Relaxed surfaces of NiCu2 (Immm)

Miller indices refer to the conventional cell with roughly a = 2.5 Å, b = 7.5 Å, c = 3.5 Å. A slab's termination, or an adsorbate's site, needn't be the most stable one. Unless it was free, the lattice is the bulk crystal's, which may come from another functional.

A (101) slab (8 Cu and 4 Ni atoms), relaxed in r2SCAN:
12
Lattice="4.3306 0 0 -2.1653 3.7475 0 0 0 20.2572" pbc="T T F"
Ni 4.299 0 7.136
Cu 2.158 1.247 7.067
Cu -0.008 2.501 7.067
Ni 2.897 0 9.1
Cu 0.735 1.242 9.115
Cu -1.43 2.506 9.115
Cu -0.715 1.242 11.142
Cu 1.451 2.506 11.142
Ni 1.454 0 11.157
Ni 0.052 0 13.121
Cu 2.193 1.247 13.19
Cu 0.028 2.501 13.19

A (101) slab with H added as an adsorbate (24 Cu, 1 H and 12 Ni atoms), relaxed in r2SCAN with the first 18 atoms held:
37
Lattice="0 7.4949 0 -6.496 3.7475 0 0 0 20.2572" pbc="T T F"
Cu -0.008 2.501 5.817
Cu -4.338 4.994 5.817
Cu -0.008 4.994 5.817
Cu -2.173 6.248 5.817
Cu -2.173 8.742 5.817
Cu -4.338 9.996 5.817
Ni -2.197 3.747 5.886
Ni -4.362 7.495 5.886
Ni -0.032 7.495 5.886
Ni -3.599 3.747 7.85
Ni -5.764 7.495 7.85
Ni -1.434 7.495 7.85
Cu -1.43 2.506 7.865
Cu -5.761 4.989 7.865
Cu -1.43 4.989 7.865
Cu -3.595 6.253 7.865
Cu -3.595 8.737 7.865
Cu -5.761 10.001 7.865
Cu -0.711 1.241 9.893
Cu -2.882 2.507 9.9
Ni -5.036 3.747 9.889
Ni -0.705 3.747 9.901
Cu -2.882 4.988 9.9
Cu -5.04 6.251 9.895
Cu -0.711 6.254 9.893
Ni -2.866 7.495 9.904
Cu -5.04 8.739 9.895
Cu -2.131 1.246 11.937
Ni -6.433 3.747 11.895
Ni -2.085 3.747 11.862
Cu -2.131 6.248 11.937
Cu -6.463 6.259 11.936
Ni -4.26 7.495 11.859
Cu -6.463 8.731 11.936
Cu -4.289 2.494 11.969
Cu -4.289 5.001 11.969
H -5.148 3.747 12.847

A (101) slab with H added as an adsorbate (24 Cu, 1 H and 12 Ni atoms), relaxed in r2SCAN with the first 18 atoms held:
37
Lattice="0 7.4949 0 -6.496 3.7475 0 0 0 20.2572" pbc="T T F"
Cu -0.008 2.501 5.817
Cu -4.338 4.994 5.817
Cu -0.008 4.994 5.817
Cu -2.173 6.248 5.817
Cu -2.173 8.742 5.817
Cu -4.338 9.996 5.817
Ni -2.197 3.747 5.886
Ni -4.362 7.495 5.886
Ni -0.032 7.495 5.886
Ni -3.599 3.747 7.85
Ni -5.764 7.495 7.85
Ni -1.434 7.495 7.85
Cu -1.43 2.506 7.865
Cu -5.761 4.989 7.865
Cu -1.43 4.989 7.865
Cu -3.595 6.253 7.865
Cu -3.595 8.737 7.865
Cu -5.761 10.001 7.865
Cu -0.713 1.241 9.883
Cu -2.873 2.5 9.902
Ni -5.037 3.743 9.902
Ni -0.71 3.745 9.91
Cu -2.881 4.991 9.889
Cu -5.052 6.252 9.897
Cu -0.713 6.258 9.896
Ni -2.877 7.499 9.907
Cu -5.047 8.739 9.887
Cu -4.312 2.504 11.929
Ni -6.465 3.763 11.903
Ni -2.133 3.77 11.866
Cu -4.305 5 11.932
Cu -2.155 6.245 11.939
Ni -4.293 7.509 11.859
Cu -6.474 8.748 11.93
Cu -2.146 1.244 11.985
Cu -6.481 6.258 11.976
H -0.621 1.131 12.867

A (101) slab with H added as an adsorbate (24 Cu, 1 H and 12 Ni atoms), relaxed in r2SCAN with the first 18 atoms held:
37
Lattice="0 7.4949 0 -6.496 3.7475 0 0 0 20.2572" pbc="T T F"
Cu -0.008 2.501 5.817
Cu -4.338 4.994 5.817
Cu -0.008 4.994 5.817
Cu -2.173 6.248 5.817
Cu -2.173 8.742 5.817
Cu -4.338 9.996 5.817
Ni -2.197 3.747 5.886
Ni -4.362 7.495 5.886
Ni -0.032 7.495 5.886
Ni -3.599 3.747 7.85
Ni -5.764 7.495 7.85
Ni -1.434 7.495 7.85
Cu -1.43 2.506 7.865
Cu -5.761 4.989 7.865
Cu -1.43 4.989 7.865
Cu -3.595 6.253 7.865
Cu -3.595 8.737 7.865
Cu -5.761 10.001 7.865
Cu -0.722 1.24 9.89
Cu -2.88 2.498 9.906
Ni -5.043 3.747 9.914
Ni -0.72 3.747 9.902
Cu -2.88 4.997 9.906
Cu -5.052 6.25 9.887
Cu -0.722 6.255 9.89
Ni -2.886 7.495 9.897
Cu -5.052 8.74 9.887
Cu -4.307 2.5 11.935
Ni -6.462 3.747 11.893
Ni -2.124 3.747 11.87
Cu -4.307 4.994 11.935
Cu -6.47 6.257 11.932
Ni -4.299 7.495 11.851
Cu -6.47 8.733 11.932
Cu -2.141 1.249 11.985
Cu -2.141 6.245 11.985
H -1.264 7.495 12.864
